Relaxed structures from a DFT study of Tl on Si's site at the double Shockley stacking fault (6,2) on (0001) in SiC (P63mc); 4H polytype

They can include metastable forms, forms that only their symmetry keeps from distorting, and reference structures, such as a clean host or a free molecule. Many lattices were held, and may come from another functional. Learned potentials proposed many of the starting structures, and made any amorphous part.

A periodic cell with the fault and a point defect at one site (144 C, 143 Si and 1 Tl atoms, charge -1), relaxed in r2SCAN:
288
Lattice="9.2277 -5.3276 0 0 10.6552 0 -1.538 0.8879 30.1994" pbc="T T T"
Si 7.69 -2.665 0.008
Si 3.076 -0.001 0.008
Si 6.152 -0.001 0.008
Si 1.538 2.663 0.008
Si 4.614 2.663 0.008
Si 7.69 2.663 0.008
Si 0 5.326 0.008
Si 3.076 5.326 0.008
Si 6.152 5.326 0.008
Si 1.538 7.99 0.008
Si 4.614 7.99 0.008
Si 0 10.654 0.008
C 4.614 -2.665 1.891
C 7.69 -2.665 1.892
C 0 -0.001 1.892
C 3.076 -0.001 1.891
C 6.152 -0.001 1.891
C 1.538 2.663 1.891
C 4.614 2.663 1.892
C 7.69 2.663 1.891
C 0 5.326 1.891
C 3.076 5.326 1.891
C 6.152 5.327 1.891
C 1.538 7.991 1.892
Si 7.69 -4.441 2.525
Si 3.076 -1.777 2.524
Si 6.152 -1.777 2.524
Si 1.538 0.887 2.524
Si 4.614 0.887 2.524
Si 7.69 0.887 2.524
Si 0 3.551 2.525
Si 3.076 3.551 2.524
Si 6.152 3.551 2.524
Si 1.538 6.215 2.524
Si 4.614 6.214 2.524
Si 0 8.879 2.524
C 7.69 -4.44 4.412
C 3.077 -1.776 4.411
C 6.153 -1.776 4.412
C 1.539 0.887 4.412
C 4.614 0.887 4.411
C 7.691 0.888 4.411
C 0.001 3.552 4.412
C 3.076 3.551 4.412
C 6.152 3.552 4.411
C 1.538 6.216 4.411
C 4.614 6.215 4.411
C 0.001 8.879 4.412
Si 4.614 -2.665 5.038
Si 7.69 -2.664 5.04
Si 0 0 5.04
Si 3.077 -0.001 5.04
Si 6.153 0 5.038
Si 1.538 2.663 5.04
Si 4.614 2.663 5.038
Si 7.689 2.664 5.038
Si 0 5.328 5.039
Si 3.076 5.328 5.038
Si 6.152 5.327 5.04
Si 1.539 7.991 5.038
C 7.69 -2.664 6.919
C 0 0.001 6.919
C 3.078 0 6.919
C 6.154 0.001 6.917
C 1.538 2.664 6.919
C 4.614 2.662 6.917
C 7.688 2.665 6.917
C 0 5.33 6.919
C 3.075 5.329 6.917
C 6.15 5.327 6.919
C 1.54 7.993 6.917
C 4.614 7.99 6.917
Si 6.152 -3.552 7.555
Si 1.538 -0.887 7.555
Si 4.619 -0.89 7.552
Si 7.69 -0.888 7.555
Si 0 1.776 7.558
Si 3.076 1.776 7.555
Si 6.152 1.776 7.557
Si 1.538 4.44 7.555
Si 4.61 4.437 7.552
Si 7.69 4.44 7.555
Si 0 7.109 7.552
Si 3.076 7.104 7.557
C 1.54 -0.886 9.439
C 4.625 -0.894 9.432
C 7.693 -0.887 9.439
C 0.001 1.776 9.443
C 3.076 1.774 9.439
C 6.152 1.776 9.444
C 1.536 4.441 9.439
C 4.604 4.434 9.432
C 7.688 4.442 9.439
C 0.001 7.116 9.432
C 3.076 7.104 9.444
C 6.153 7.102 9.439
Si 4.619 -2.666 10.074
Si 7.691 -2.664 10.077
Si 0.001 0.001 10.077
Si 3.09 -0.007 10.058
Si 6.157 -0.002 10.074
Si 1.538 2.664 10.077
Si 4.611 2.661 10.074
Si 7.69 2.669 10.074
Si 0.001 5.343 10.059
Si 3.072 5.326 10.074
Si 6.139 5.32 10.059
Si 1.539 7.997 10.074
C 3.104 -0.016 11.919
C 6.125 5.312 11.92
C 0.001 5.359 11.919
C 7.693 -2.665 11.957
C 0.001 0.003 11.957
C 6.162 -0.002 11.956
C 1.537 2.663 11.957
C 4.608 2.657 11.956
C 7.688 2.673 11.956
C 3.068 5.326 11.956
C 1.541 8.001 11.956
C 4.621 7.985 11.956
Si 3.088 -1.778 12.588
Si 6.16 -1.78 12.592
Si 1.575 0.867 12.566
Si 4.623 0.88 12.588
Si 7.694 0.899 12.588
Si 3.07 3.548 12.593
Si 6.142 3.549 12.588
Si 0.001 3.593 12.566
Si 1.536 6.227 12.588
Si 4.607 6.208 12.588
Si 7.655 6.195 12.566
Si 0.001 8.888 12.592
C 1.763 0.759 14.382
C 0.001 3.81 14.382
C 7.467 6.086 14.382
C 6.163 -1.782 14.478
C 4.656 0.876 14.476
C 7.682 0.929 14.477
C 3.067 3.546 14.478
C 6.122 3.523 14.477
C 4.575 6.203 14.477
C 1.549 6.257 14.477
C 0.001 8.89 14.478
C 3.108 8.851 14.476
Si 4.627 -0.895 15.101
Si 7.689 -0.844 15.092
Tl 0.001 1.776 15.113
Si 3.116 1.756 15.091
Si 6.153 1.776 15.103
Si 4.603 4.432 15.101
Si 7.654 4.416 15.092
Si 1.542 4.484 15.092
Si 0.001 7.118 15.101
Si 3.077 7.104 15.103
Si 6.114 7.084 15.092
Si 1.576 9.743 15.091
C 6.154 -3.552 16.997
C 1.538 -0.887 16.997
C 4.616 -0.889 16.997
C 7.691 -0.889 16.997
C 3.076 1.776 16.997
C 6.153 1.775 17
C 1.539 4.438 16.997
C 4.614 4.439 16.997
C 7.691 4.44 16.997
C 0.001 7.104 16.997
C 3.077 7.103 17
C 0.001 1.775 17.284
Si 4.617 -2.665 17.62
Si 3.075 0.001 17.618
Si 6.155 -0.002 17.62
Si 4.613 2.663 17.62
Si 7.691 2.665 17.62
Si 0.001 5.325 17.618
Si 3.075 5.326 17.62
Si 6.155 5.328 17.618
Si 1.538 7.993 17.62
Si 7.683 -2.66 17.67
Si 1.546 2.668 17.67
Si 0.001 10.646 17.67
C 4.612 -2.662 19.518
C 3.075 0 19.516
C 6.149 0 19.518
C 4.616 2.666 19.518
C 7.692 2.66 19.519
C 0 5.325 19.516
C 3.08 5.327 19.518
C 6.154 5.328 19.516
C 1.537 7.988 19.519
C 7.667 -2.651 19.561
C 1.561 2.676 19.561
C 0 10.628 19.561
Si 7.69 -4.44 20.149
Si 1.538 0.887 20.149
Si 4.612 0.89 20.137
Si 7.689 0.884 20.137
Si 0 3.551 20.149
Si 6.155 3.552 20.137
Si 1.539 6.212 20.137
Si 4.616 6.217 20.137
Si 3.073 8.879 20.137
Si 6.141 -1.77 20.158
Si 3.087 3.557 20.158
Si 0 8.866 20.158
C 6.142 -1.771 22.046
C 1.539 0.886 22.041
C 4.612 0.889 22.032
C 7.688 0.885 22.032
C -0.001 3.553 22.041
C 3.084 3.556 22.046
C 6.153 3.552 22.032
C 1.538 6.213 22.032
C 4.614 6.216 22.032
C 7.687 6.214 22.041
C -0.001 8.869 22.046
C 3.073 8.879 22.032
Si 6.15 -3.55 22.662
Si 4.608 -0.886 22.664
Si 7.687 -0.888 22.662
Si -0.001 1.775 22.662
Si 3.077 1.777 22.662
Si 6.151 1.775 22.657
Si 1.54 4.439 22.662
Si 4.618 4.442 22.664
Si 7.69 4.437 22.662
Si -0.001 7.097 22.664
Si 3.075 7.103 22.657
Si 1.536 9.764 22.662
C 4.61 -0.887 24.559
C 7.688 -0.889 24.558
C -0.001 1.775 24.557
C 3.076 1.776 24.558
C 6.151 1.775 24.554
C 1.538 4.439 24.558
C 4.616 4.441 24.559
C 7.689 4.438 24.558
C -0.001 7.099 24.559
C 3.075 7.103 24.554
C 6.15 7.103 24.558
C 1.537 9.765 24.558
Si 6.149 -1.776 25.176
Si 1.537 0.887 25.176
Si 4.613 0.888 25.177
Si 7.688 0.886 25.177
Si -0.001 3.551 25.176
Si 3.077 3.552 25.176
Si 6.152 3.55 25.177
Si 1.538 6.214 25.177
Si 4.613 6.216 25.177
Si 7.689 6.214 25.176
Si -0.001 8.877 25.176
Si 3.074 8.878 25.177
C 6.151 -1.777 27.064
C 1.537 0.887 27.064
C 4.614 0.887 27.064
C 7.689 0.887 27.064
C -0.001 3.55 27.064
C 3.076 3.551 27.064
C 6.151 3.55 27.064
C 1.538 6.214 27.064
C 4.613 6.215 27.064
C 7.689 6.214 27.064
C -0.001 8.878 27.064
C 3.075 8.878 27.064
Si 7.689 -2.665 27.692
Si 3.075 -0.001 27.692
Si 6.151 -0.001 27.693
Si 1.538 2.663 27.692
Si 4.613 2.663 27.693
Si 7.689 2.662 27.693
Si -0.001 5.326 27.692
Si 3.076 5.326 27.693
Si 6.151 5.326 27.692
Si 1.537 7.99 27.693
Si 4.613 7.99 27.693
Si -0.001 10.654 27.692
C 4.614 -2.665 29.584
C 7.69 -2.665 29.584
C 3.076 -0.001 29.584
C 6.152 -0.001 29.584
C 1.538 2.663 29.584
C 4.614 2.663 29.585
C 7.69 2.662 29.584
C 0 5.326 29.584
C 3.076 5.326 29.584
C 6.152 5.326 29.584
C 1.538 7.99 29.585
C 0 10.654 29.584

A periodic cell with the fault and a point defect at one site (144 C, 143 Si and 1 Tl atoms, charge -1), relaxed in r2SCAN:
288
Lattice="9.2277 -5.3276 0 0 10.6552 0 -1.538 0.8879 30.1994" pbc="T T T"
Si 4.614 -2.665 0.01
Si 7.69 -2.665 0.01
Si 0 -0.001 0.009
Si 3.076 -0.001 0.009
Si 6.152 -0.001 0.009
Si 1.538 2.663 0.009
Si 4.614 2.663 0.009
Si 7.69 2.663 0.01
Si 0 5.326 0.01
Si 3.076 5.326 0.009
Si 6.152 5.326 0.01
Si 1.538 7.99 0.01
C 4.615 -2.665 1.896
C 7.691 -2.665 1.895
C 0.001 -0.001 1.895
C 3.077 -0.001 1.895
C 6.153 -0.001 1.895
C 1.539 2.662 1.895
C 4.615 2.662 1.895
C 7.691 2.662 1.895
C 0.001 5.326 1.895
C 3.077 5.326 1.895
C 6.153 5.326 1.895
C 1.539 7.99 1.895
Si 7.691 -4.441 2.525
Si 3.077 -1.777 2.526
Si 6.153 -1.777 2.526
Si 1.539 0.887 2.525
Si 4.615 0.887 2.525
Si 7.691 0.886 2.526
Si 0.001 3.55 2.526
Si 3.077 3.55 2.525
Si 6.153 3.55 2.526
Si 1.539 6.214 2.525
Si 4.615 6.214 2.526
Si 0.001 8.878 2.526
C 7.691 -4.441 4.415
C 3.078 -1.777 4.415
C 6.154 -1.777 4.415
C 1.54 0.887 4.415
C 4.616 0.887 4.414
C 7.692 0.887 4.415
C 0.002 3.55 4.415
C 3.078 3.55 4.415
C 6.153 3.55 4.415
C 1.54 6.214 4.415
C 4.616 6.214 4.415
C 0.002 8.878 4.415
Si 4.615 -2.665 5.041
Si 7.691 -2.665 5.04
Si 0.001 -0.001 5.04
Si 3.078 -0.001 5.04
Si 6.153 -0.001 5.041
Si 1.54 2.663 5.041
Si 4.615 2.662 5.04
Si 7.691 2.663 5.04
Si 0.002 5.327 5.04
Si 3.077 5.327 5.04
Si 6.153 5.326 5.041
Si 1.54 7.99 5.041
C 4.615 -2.665 6.922
C 7.691 -2.665 6.921
C 0.001 0 6.921
C 3.078 0 6.921
C 6.153 -0.001 6.922
C 1.539 2.663 6.922
C 4.615 2.663 6.921
C 7.691 2.663 6.922
C 0.002 5.327 6.921
C 3.077 5.327 6.921
C 6.153 5.327 6.922
C 1.539 7.991 6.922
Si 6.153 -3.552 7.557
Si 1.539 -0.888 7.555
Si 4.615 -0.889 7.557
Si 7.692 -0.889 7.555
Si 0.002 1.775 7.557
Si 3.077 1.775 7.557
Si 6.154 1.775 7.557
Si 1.539 4.439 7.556
Si 4.614 4.439 7.555
Si 7.691 4.439 7.557
Si 0.001 7.103 7.557
Si 3.078 7.103 7.557
C 6.152 -3.553 9.444
C 1.539 -0.885 9.438
C 4.616 -0.889 9.443
C 7.694 -0.89 9.438
C 0.002 1.776 9.443
C 3.077 1.776 9.443
C 6.154 1.775 9.443
C 1.539 4.439 9.443
C 4.613 4.438 9.438
C 7.69 4.439 9.443
C 0.001 7.104 9.444
C 3.077 7.104 9.444
Si 4.615 -2.664 10.076
Si 7.692 -2.664 10.073
Si 0.002 0 10.073
Si 3.077 0 10.073
Si 6.158 -0.003 10.069
Si 1.539 2.663 10.075
Si 4.615 2.663 10.073
Si 7.691 2.664 10.076
Si 0.002 5.327 10.073
Si 3.077 5.327 10.073
Si 6.148 5.325 10.069
Si 1.539 7.997 10.069
C 6.164 -0.006 11.944
C 6.143 5.321 11.944
C 1.539 8.003 11.944
C 4.615 -2.664 11.957
C 7.692 -2.666 11.951
C 0 0.001 11.951
C 3.079 0.001 11.951
C 1.539 2.663 11.955
C 4.614 2.661 11.951
C 7.691 2.664 11.957
C 0.004 5.328 11.951
C 3.075 5.328 11.951
Si 3.078 -1.771 12.588
Si 6.157 -1.779 12.588
Si 1.539 0.889 12.591
Si 4.629 0.88 12.572
Si 7.696 0.885 12.588
Si 6.149 3.549 12.588
Si 0.002 3.551 12.591
Si 3.076 3.551 12.591
Si 1.539 6.23 12.572
Si 4.611 6.213 12.588
Si 7.678 6.208 12.572
Si 0.001 8.884 12.588
C 4.642 0.872 14.433
C 1.539 6.247 14.433
C 7.663 6.2 14.433
C 3.079 -1.767 14.471
C 6.159 -1.783 14.471
C 1.539 0.89 14.472
C 7.7 0.885 14.471
C 6.146 3.545 14.471
C 0.003 3.55 14.472
C 3.074 3.55 14.472
C 4.606 6.213 14.471
C -0.002 8.888 14.471
Si 1.539 -0.88 15.107
Si 4.626 -0.891 15.102
Si 7.698 -0.892 15.107
Si -0.035 1.755 15.08
Si 3.113 1.755 15.08
Si 6.161 1.767 15.102
Si 4.608 4.435 15.107
Si 7.679 4.437 15.102
Si 1.539 4.481 15.08
Si 0.004 7.115 15.102
Si 3.074 7.114 15.102
Si 6.144 7.095 15.102
C -0.224 1.646 16.896
C 3.3 1.646 16.896
C 1.538 4.699 16.896
C 1.538 -0.877 16.993
C 4.645 -0.917 16.991
C 7.7 -0.894 16.993
C 6.193 1.763 16.991
C 4.605 4.434 16.992
C 7.659 4.411 16.991
C -0.009 7.144 16.991
C 3.086 7.144 16.991
C 6.112 7.091 16.991
Si 4.614 -2.664 17.617
Si 7.651 -2.684 17.606
Si 3.113 -0.024 17.606
Si 6.164 -0.007 17.615
Si 4.653 2.644 17.606
Tl 1.538 2.664 17.625
Si 7.69 2.663 17.617
Si 6.14 5.32 17.615
Si -0.002 5.371 17.606
Si 3.079 5.372 17.606
Si 1.538 8.005 17.615
Si -0.037 10.631 17.606
C 4.614 -2.664 19.515
C 7.691 -2.664 19.511
C 0.001 0.001 19.511
C 3.075 0.001 19.511
C 6.152 -0.001 19.511
C 4.613 2.664 19.511
C 7.69 2.663 19.515
C 0 5.326 19.511
C 3.075 5.327 19.511
C 6.151 5.327 19.511
C 1.538 7.992 19.512
C 1.538 2.664 19.797
Si 7.691 -4.439 20.132
Si 3.075 -1.774 20.134
Si 6.154 -1.777 20.134
Si 4.611 0.889 20.132
Si 7.691 0.886 20.134
Si 6.149 3.551 20.134
Si 1.538 6.213 20.132
Si 4.612 6.214 20.134
Si 0 8.882 20.134
Si 1.538 0.879 20.183
Si -0.008 3.556 20.183
Si 3.083 3.556 20.183
C 7.69 -4.439 22.03
C 6.148 -1.773 22.032
C 4.611 0.889 22.03
C 7.685 0.888 22.032
C 6.153 3.555 22.031
C 1.537 6.214 22.03
C 4.616 6.216 22.032
C 0 8.876 22.032
C 3.073 8.876 22.032
C 1.537 0.862 22.073
C -0.024 3.565 22.073
C 3.097 3.565 22.073
Si 6.152 -3.549 22.655
Si 4.61 -0.888 22.655
Si 7.678 -0.882 22.676
Si -0.001 1.776 22.667
Si 3.075 1.776 22.667
Si 6.149 1.779 22.655
Si 1.537 4.44 22.667
Si 4.624 4.446 22.676
Si 7.692 4.44 22.655
Si -0.003 7.101 22.655
Si 3.076 7.101 22.655
Si 1.537 9.755 22.676
C 6.152 -3.55 24.556
C 4.61 -0.888 24.556
C 7.68 -0.883 24.57
C -0.002 1.775 24.564
C 3.076 1.775 24.564
C 6.149 1.778 24.556
C 1.537 4.441 24.564
C 4.621 4.444 24.569
C 7.691 4.439 24.556
C -0.003 7.101 24.556
C 3.076 7.101 24.556
C 1.537 9.757 24.57
Si 7.689 -4.44 25.176
Si 6.147 -1.775 25.179
Si 1.537 0.884 25.177
Si 4.613 0.888 25.176
Si 7.686 0.89 25.179
Si -0.004 3.553 25.177
Si 3.078 3.553 25.177
Si 6.155 3.553 25.179
Si 1.537 6.215 25.176
Si 4.616 6.218 25.179
Si -0.002 8.875 25.179
Si 3.076 8.875 25.179
C 6.15 -1.777 27.069
C 1.537 0.886 27.067
C 4.614 0.887 27.067
C 7.689 0.889 27.068
C -0.001 3.551 27.067
C 3.076 3.551 27.067
C 6.153 3.55 27.068
C 1.537 6.216 27.067
C 4.614 6.217 27.069
C 7.689 6.214 27.067
C -0.002 8.877 27.069
C 3.077 8.877 27.069
Si 4.613 -2.665 27.697
Si 7.689 -2.665 27.693
Si 3.076 -0.001 27.693
Si 6.151 -0.001 27.694
Si 1.537 2.663 27.693
Si 4.614 2.663 27.693
Si 7.689 2.663 27.697
Si -0.001 5.327 27.693
Si 3.076 5.327 27.693
Si 6.151 5.327 27.694
Si 1.538 7.991 27.694
Si -0.001 10.654 27.693
C 4.614 -2.665 29.59
C 7.69 -2.665 29.587
C 3.076 -0.001 29.587
C 6.152 -0.001 29.588
C 1.538 2.663 29.587
C 4.614 2.663 29.587
C 7.69 2.663 29.59
C 0 5.327 29.587
C 3.076 5.327 29.587
C 6.152 5.326 29.588
C 1.538 7.991 29.588
C 0 10.654 29.587

A periodic cell with the fault and a point defect at one site (144 C, 143 Si and 1 Tl atoms, charge -1), relaxed in r2SCAN:
288
Lattice="9.2277 -5.3276 0 0 10.6552 0 -1.538 0.8879 30.1994" pbc="T T T"
Si 4.613 -2.664 0.006
Si 7.689 -2.665 0.006
Si 3.075 -0.001 0.007
Si 6.151 -0.001 0.006
Si 1.537 2.663 0.007
Si 4.613 2.663 0.006
Si 7.689 2.663 0.006
Si -0.001 5.326 0.006
Si 3.075 5.326 0.006
Si 6.151 5.327 0.006
Si 1.537 7.991 0.006
Si -0.001 10.655 0.007
C 4.614 -2.664 1.886
C 7.69 -2.665 1.888
C 0 -0.001 1.889
C 3.076 -0.001 1.888
C 6.151 -0.001 1.886
C 1.538 2.663 1.889
C 4.613 2.663 1.888
C 7.69 2.664 1.886
C 0 5.326 1.886
C 3.075 5.326 1.886
C 6.152 5.327 1.886
C 1.538 7.991 1.887
Si 7.69 -4.441 2.523
Si 3.076 -1.777 2.523
Si 6.152 -1.777 2.522
Si 1.538 0.887 2.524
Si 4.613 0.887 2.523
Si 7.69 0.887 2.518
Si 0 3.551 2.523
Si 3.076 3.551 2.523
Si 6.151 3.551 2.522
Si 1.538 6.215 2.522
Si 4.614 6.215 2.518
Si 0 8.879 2.523
C 7.689 -4.44 4.409
C 3.076 -1.776 4.409
C 6.152 -1.777 4.407
C 1.538 0.888 4.41
C 4.614 0.887 4.409
C 7.689 0.888 4.401
C 0 3.552 4.409
C 3.076 3.552 4.409
C 6.151 3.551 4.407
C 1.538 6.216 4.407
C 4.614 6.215 4.401
C 0 8.879 4.409
Si 7.69 -2.664 5.039
Si -0.001 0 5.041
Si 3.076 -0.001 5.041
Si 6.154 0 5.034
Si 1.538 2.664 5.041
Si 4.613 2.663 5.039
Si 7.689 2.661 5.034
Si -0.002 5.33 5.034
Si 3.078 5.329 5.034
Si 6.149 5.328 5.034
Si 1.538 7.991 5.039
Si 4.615 7.988 5.034
C 7.69 -2.664 6.918
C 3.078 -0.002 6.919
C 6.158 0 6.909
C 1.538 2.667 6.919
C 4.613 2.663 6.918
C 7.686 2.658 6.909
C -0.004 5.333 6.909
C 3.079 5.333 6.909
C 6.145 5.328 6.909
C 1.538 7.992 6.918
C 4.616 7.986 6.909
C -0.003 10.654 6.919
Si 4.626 -0.895 7.541
Si 7.677 4.432 7.541
Si 1.538 4.454 7.541
Si 1.538 -0.888 7.56
Si 7.693 -0.888 7.555
Si 0 1.776 7.561
Si 3.075 1.776 7.56
Si 6.15 1.773 7.555
Si 4.61 4.44 7.555
Si -0.002 7.107 7.555
Si 3.077 7.107 7.555
Si 6.153 7.1 7.555
C 1.538 -0.885 9.446
C 4.642 -0.904 9.407
C 7.7 -0.889 9.442
C 0.002 1.775 9.446
C 3.074 1.774 9.446
C 6.146 1.768 9.442
C 4.604 4.438 9.442
C 7.661 4.423 9.407
C 1.538 4.473 9.407
C -0.004 7.113 9.443
C 3.08 7.112 9.442
C 6.158 7.096 9.442
Si 4.626 -2.667 10.074
Si 7.697 -2.668 10.077
Si 3.112 -0.021 10.053
Si 6.161 -0.008 10.074
Si 1.538 2.706 10.053
Si 4.607 2.66 10.077
Si 7.678 2.661 10.074
Si 0.003 5.339 10.074
Si 3.073 5.339 10.074
Si 6.143 5.319 10.074
Si 1.538 7.999 10.077
Si -0.036 10.634 10.053
C 3.299 -0.129 11.868
C 1.539 2.921 11.868
C -0.222 10.526 11.868
C 7.7 -2.669 11.962
C 6.192 -0.012 11.962
C 7.66 2.635 11.962
C 4.605 2.658 11.963
C 6.112 5.315 11.962
C -0.009 5.368 11.962
C 3.086 5.368 11.962
C 1.539 8.002 11.962
C 4.645 7.963 11.962
Si 6.165 -1.783 12.587
Tl 1.539 0.888 12.602
Si 4.653 0.868 12.577
Si 7.69 0.888 12.588
Si 6.14 3.545 12.587
Si -0.002 3.595 12.577
Si 3.079 3.595 12.577
Si 1.539 6.229 12.587
Si 4.614 6.215 12.588
Si 7.652 6.196 12.577
Si -0.036 8.855 12.577
Si 3.113 8.855 12.577
C 7.692 -4.44 14.482
C 3.076 -1.775 14.482
C 6.154 -1.777 14.483
C 4.614 0.888 14.483
C 7.691 0.888 14.486
C 0.001 3.55 14.482
C 3.076 3.55 14.482
C 6.152 3.551 14.483
C 1.539 6.216 14.483
C 4.615 6.215 14.486
C 0.002 8.88 14.482
C 1.539 0.887 14.772
Si 6.155 -3.553 15.106
Si 4.613 -0.887 15.104
Si 7.692 -0.89 15.106
Si 6.151 1.775 15.106
Si 1.539 4.437 15.104
Si 4.613 4.438 15.106
Si 7.693 4.441 15.104
Si 0.001 7.105 15.106
Si 3.076 7.105 15.106
Si -0.007 1.78 15.156
Si 3.085 1.78 15.156
Si 1.539 9.758 15.156
C 6.151 -3.55 17.004
C 4.614 -0.888 17.002
C 7.687 -0.888 17.004
C -0.022 1.789 17.046
C 3.1 1.788 17.047
C 6.155 1.778 17.004
C 1.539 4.437 17.002
C 4.619 4.44 17.004
C 7.693 4.44 17.002
C 0.003 7.1 17.004
C 3.076 7.099 17.004
C 1.54 9.74 17.047
Si 7.68 -2.658 17.644
Si 0.001 -0.001 17.636
Si 3.077 -0.001 17.636
Si 6.151 0.002 17.623
Si 1.539 2.663 17.636
Si 4.626 2.669 17.644
Si 7.694 2.664 17.623
Si 0 5.324 17.623
Si 3.078 5.324 17.623
Si 6.155 5.329 17.623
Si 1.539 7.978 17.644
Si 4.612 7.991 17.623
C 4.612 -2.664 19.518
C 7.681 -2.659 19.533
C 3.078 -0.002 19.528
C 6.151 0.001 19.518
C 1.538 2.665 19.528
C 4.623 2.668 19.534
C 7.692 2.664 19.519
C 0 5.325 19.518
C 3.077 5.325 19.518
C 6.154 5.328 19.518
C 1.539 7.981 19.534
C -0.001 10.654 19.528
Si 7.689 -4.438 20.144
Si 6.147 -1.773 20.145
Si 1.538 0.887 20.144
Si 4.616 0.889 20.144
Si 7.69 0.887 20.138
Si -0.002 3.551 20.144
Si 3.079 3.551 20.144
Si 6.157 3.554 20.145
Si 1.538 6.209 20.145
Si 4.614 6.215 20.138
Si 0.002 8.877 20.144
Si 3.075 8.877 20.144
C 7.688 -4.439 22.034
C 6.148 -1.774 22.035
C 1.537 0.888 22.034
C 4.614 0.888 22.034
C 7.689 0.888 22.03
C -0.002 3.552 22.034
C 3.076 3.552 22.034
C 6.154 3.553 22.035
C 1.537 6.211 22.035
C 4.613 6.215 22.03
C -0.001 8.878 22.034
C 3.075 8.878 22.034
Si 6.15 -3.551 22.659
Si 4.612 -0.887 22.661
Si 7.688 -0.888 22.659
Si -0.001 1.776 22.659
Si 3.076 1.776 22.66
Si 6.152 1.776 22.659
Si 1.537 4.438 22.661
Si 4.614 4.44 22.659
Si 7.69 4.44 22.661
Si -0.001 7.102 22.659
Si 3.075 7.102 22.659
Si 1.537 9.766 22.659
C 4.612 -0.888 24.554
C 7.688 -0.888 24.553
C -0.001 1.776 24.553
C 3.075 1.776 24.553
C 6.151 1.776 24.553
C 1.537 4.439 24.554
C 4.613 4.44 24.553
C 7.689 4.44 24.554
C -0.001 7.103 24.553
C 3.075 7.103 24.553
C 6.15 7.103 24.553
C 1.537 9.767 24.553
Si 7.689 -4.44 25.174
Si 6.15 -1.776 25.174
Si 1.537 0.888 25.174
Si 4.613 0.888 25.174
Si 7.689 0.888 25.174
Si -0.002 3.551 25.174
Si 3.075 3.551 25.174
Si 6.151 3.552 25.174
Si 1.537 6.215 25.174
Si 4.613 6.215 25.174
Si -0.001 8.879 25.174
Si 3.075 8.879 25.174
C 7.689 -4.44 27.06
C 6.151 -1.777 27.06
C 1.537 0.887 27.06
C 4.613 0.888 27.06
C 7.689 0.887 27.06
C -0.001 3.551 27.06
C 3.075 3.551 27.06
C 6.151 3.551 27.06
C 1.537 6.215 27.06
C 4.613 6.215 27.06
C -0.001 8.879 27.06
C 3.075 8.879 27.06
Si 7.689 -2.664 27.691
Si 3.075 -0.001 27.69
Si 6.151 -0.001 27.69
Si 1.537 2.663 27.691
Si 4.613 2.663 27.691
Si 7.689 2.663 27.69
Si -0.001 5.327 27.69
Si 3.075 5.327 27.69
Si 6.151 5.327 27.69
Si 1.537 7.991 27.691
Si 4.613 7.991 27.69
Si -0.001 10.655 27.691
C 7.689 -2.665 29.581
C 3.075 -0.001 29.58
C 6.151 -0.001 29.58
C 1.537 2.663 29.58
C 4.613 2.663 29.58
C 7.689 2.663 29.58
C -0.001 5.326 29.58
C 3.075 5.327 29.58
C 6.151 5.327 29.58
C 1.537 7.991 29.58
C 4.613 7.991 29.58
C -0.001 10.655 29.58
